Relaxed crystal structures

Sc2Fe2C3 (C2/m), relaxed in r2SCAN:
{"group": "C2/m", "cell": {"a": 10.523, "b": 3.159, "c": 5.329, "beta": 114.92}, "sites": [["Sc", "4i", 0.3924, 0, 0.1623], ["Fe", "4i", 0.1646, 0, 0.3257], ["C", "2a", 0, 0, 0], ["C", "4i", 0.2347, 0, 0.7177]]}

Sc2FeRu5B2 (P4/mbm), relaxed in r2SCAN:
{"group": "P4/mbm", "cell": {"a": 9.263, "c": 3.007}, "sites": [["Sc", "4g", 0.3255, 0.8255, 0], ["Fe", "2a", 0, 0, 0], ["Ru", "8j", 0.2126, 0.0706, 0.5], ["Ru", "2c", 0, 0.5, 0.5], ["B", "4g", 0.1247, 0.6247, 0]]}

Sc2Fe2Ir4B (P4/mmm), relaxed in r2SCAN:
{"group": "P4/mmm", "cell": {"a": 4.149, "c": 7.515}, "sites": [["B", "1a", 0, 0, 0], ["Ir", "2f", 0, 0.5, 0], ["Ir", "2g", 0, 0, 0.2831], ["Sc", "2h", 0.5, 0.5, 0.2446], ["Fe", "2e", 0, 0.5, 0.5]]}

ScMn2FeIr4 (Cmmm), relaxed in r2SCAN:
{"group": "Cmmm", "cell": {"a": 6.166, "b": 8.677, "c": 4.345}, "sites": [["Sc", "2a", 0, 0, 0], ["Mn", "4j", 0, 0.2472, 0.5], ["Fe", "2b", 0.5, 0, 0], ["Ir", "4e", 0.25, 0.25, 0], ["Ir", "4h", 0.2638, 0, 0.5]]}

ScMn3FeIr5 (I41md), relaxed in r2SCAN:
{"group": "I4_1md", "cell": {"a": 3.772, "c": 39.871}, "sites": [["Mn", "4a", 0, 0, 0], ["Mn", "4a", 0, 0, 0.2968], ["Mn", "4a", 0, 0, 0.0959], ["Fe", "4a", 0, 0, 0.8938], ["Sc", "4a", 0, 0, 0.1966], ["Ir", "4a", 0, 0, 0.499], ["Ir", "4a", 0, 0, 0.7974], ["Ir", "4a", 0, 0, 0.5967], ["Ir", "4a", 0, 0, 0.3936], ["Ir", "4a", 0, 0, 0.6964]]}

ScMn3FeIr5 (I41md), relaxed in PBE:
{"group": "I4_1md", "cell": {"a": 3.774, "c": 39.626}, "sites": [["Mn", "4a", 0, 0, 0], ["Mn", "4a", 0, 0, 0.2947], ["Fe", "4a", 0, 0, 0.0961], ["Mn", "4a", 0, 0, 0.8914], ["Sc", "4a", 0, 0, 0.1958], ["Ir", "4a", 0, 0, 0.4984], ["Ir", "4a", 0, 0, 0.7958], ["Ir", "4a", 0, 0, 0.5948], ["Ir", "4a", 0, 0, 0.3918], ["Ir", "4a", 0, 0, 0.6952]]}

ScFeSi (Pnma), no spin, relaxed in r2SCAN:
{"group": "Pnma", "cell": {"a": 6.528, "b": 4.034, "c": 6.594}, "sites": [["Sc", "4c", -0.0148, 0.25, 0.6924], ["Fe", "4c", 0.1512, 0.25, 0.0618], ["Si", "4c", 0.3, 0.25, 0.3923]]}

ScMn3FePt5 (I41md), relaxed in r2SCAN:
{"group": "I4_1md", "cell": {"a": 3.85, "c": 40.706}, "sites": [["Mn", "4a", 0, 0, 0], ["Mn", "4a", 0, 0, 0.2976], ["Fe", "4a", 0, 0, 0.0952], ["Mn", "4a", 0, 0, 0.8931], ["Sc", "4a", 0, 0, 0.1957], ["Pt", "4a", 0, 0, 0.4976], ["Pt", "4a", 0, 0, 0.7966], ["Pt", "4a", 0, 0, 0.5959], ["Pt", "4a", 0, 0, 0.3949], ["Pt", "4a", 0, 0, 0.6965]]}
